Relaxed surfaces of BiLi6Te2 (P-3m1)

Miller indices refer to the conventional cell with roughly a = 4.6 Å, c = 11.7 Å. A slab's termination, or an adsorbate's site, needn't be the most stable one. Unless it was free, the lattice is the bulk crystal's, which may come from another functional.

A (0001) slab (1 Bi, 6 Li and 2 Te atoms), relaxed in r2SCAN+D4:
9
Lattice="4.5236 0 0 -2.2618 3.9176 0 0 0 24.3611" pbc="T T F"
Li 0 2.612 7.465
Te 2.262 1.306 8.147
Li 0 0 9.214
Li 2.262 1.306 10.909
Bi 0 0 12.181
Li 0 2.612 13.452
Li 0 0 15.147
Te 0 2.612 16.214
Li 2.262 1.306 16.896

A (01-11) slab (3 Bi, 18 Li and 6 Te atoms, net moment 0.7 μB), relaxed in r2SCAN+D4 with the first 9 atoms held:
27
Lattice="4.5236 0 0 -2.2618 12.4079 0 0 0 23.7835" pbc="T T F"
Li 2.262 4.076 10.947
Li 0 8.123 10.977
Li 2.262 12.037 11.051
Bi 2.262 1.237 11.892
Te 0 5.45 11.866
Te 2.262 9.431 11.918
Li 0 2.845 12.733
Li 2.262 6.759 12.807
Li 0 10.806 12.836
Li 2.262 6.959 7.424
Li 0 2.915 7.459
Li 0 10.974 7.729
Te 2.262 4.305 8.075
Te 0 8.285 8.142
Bi 0 0.178 8.355
Li 2.262 1.72 9.014
Li 0 5.594 9.092
Li 2.262 9.597 9.149
Li 0 5.284 14.634
Li 2.262 9.288 14.691
Li 2.262 0.754 14.77
Bi 0 2.296 15.428
Te 2.262 6.597 15.642
Te 0 10.576 15.709
Li 2.262 3.908 16.054
Li 2.262 11.967 16.325
Li 0 7.923 16.359

A (10-10) slab (6 Bi, 36 Li and 12 Te atoms), relaxed in r2SCAN+D4 with the first 24 atoms held:
54
Lattice="9.0472 0 0 4.5236 11.7733 0 0 0 26.2127" pbc="T T F"
Bi 2.262 0 11.148
Bi 6.785 0 11.148
Li 2.262 2.992 11.148
Li 6.785 2.992 11.148
Li 6.785 8.782 11.148
Li 11.309 8.782 11.148
Li 4.524 4.951 12.453
Li 9.047 4.951 12.453
Te 4.524 7.767 12.453
Te 9.047 7.767 12.453
Li 4.524 10.513 12.453
Li 9.047 10.513 12.453
Li 2.262 1.26 13.759
Li 6.785 1.26 13.759
Te 2.262 4.006 13.759
Te 6.785 4.006 13.759
Li 6.785 6.823 13.759
Li 11.309 6.823 13.759
Bi 0 0 15.065
Bi 4.524 0 15.065
Li 4.524 2.992 15.065
Li 9.047 2.992 15.065
Li 4.524 8.782 15.065
Li 9.047 8.782 15.065
Li 3.942 8.962 7.509
Bi 11.769 11.64 8.125
Li 9.514 9.591 8.322
Li 6.871 2.574 8.357
Te 6.645 8.146 8.417
Li 2.213 4.845 8.589
Te 11.157 7.472 8.562
Li 6.692 5.48 8.745
Li 5.536 10.576 9.04
Te 4.609 3.933 9.629
Li 4.485 1.117 9.749
Te 8.891 4.042 9.703
Li 4.442 6.931 9.802
Li 8.917 6.891 9.827
Li 9.123 1.307 9.881
Li 11.233 10.466 16.332
Li 6.867 4.842 16.411
Li 2.392 4.882 16.386
Te 11.465 7.731 16.51
Li 6.824 10.656 16.464
Te 6.7 7.84 16.584
Li 5.773 1.198 17.173
Li 4.617 6.293 17.467
Li 9.096 6.929 17.624
Te 9.2 4.302 17.651
Te 4.664 3.627 17.796
Li 1.795 2.182 17.891
Li 4.438 9.199 17.855
Bi 8.588 0.133 18.087
Li 7.367 2.812 18.704

A (11-21) slab (5 Bi, 30 Li and 10 Te atoms), relaxed in r2SCAN+D4 with the first 17 atoms held:
45
Lattice="7.8351 0 0 3.9176 11.9885 0 0 0 25.3282" pbc="T T F"
Li 6.529 6.273 10.738
Te 9.141 7.201 10.917
Li 3.918 8.197 11.108
Li 9.141 9.898 11.435
Bi 3.918 11.135 11.672
Li 2.612 0.384 11.91
Li 7.835 2.085 12.237
Te 2.612 3.081 12.428
Li 5.223 4.008 12.606
Li 2.612 5.847 12.96
Te 5.223 6.774 13.138
Li 7.835 7.77 13.329
Li 5.223 9.471 13.656
Bi 7.835 10.708 13.894
Li 10.447 11.946 14.131
Li 3.918 1.658 14.458
Te 6.529 2.654 14.649
Li 3.583 1.611 7.295
Te 2.464 3.914 7.883
Li 5.086 4.842 8.287
Li 2.776 6.59 8.631
Te 5.331 7.518 8.639
Bi 10.445 10.996 8.811
Li 8.161 1.685 8.881
Li 7.812 8.754 8.995
Li 5.305 10.074 9.299
Bi 7.539 11.731 9.317
Li 3.716 2.7 9.971
Te 6.46 3.412 10.216
Li 9.083 4.444 10.33
Li 5.613 0.849 11.002
Li 1.348 3.643 14.875
Li 6.534 5.398 15.215
Te 9.082 6.51 15.428
Li 9.664 9.245 15.368
Li 3.918 7.28 15.519
Li 6.602 8.2 16.139
Bi 4.295 10.276 16.17
Li 8.129 1.115 16.416
Li 6.754 11.646 16.358
Te 2.645 2.324 16.92
Li 5.093 3.39 16.921
Li 2.688 5.05 17.292
Te 5.255 6.038 17.597
Li 4.329 8.433 18.178
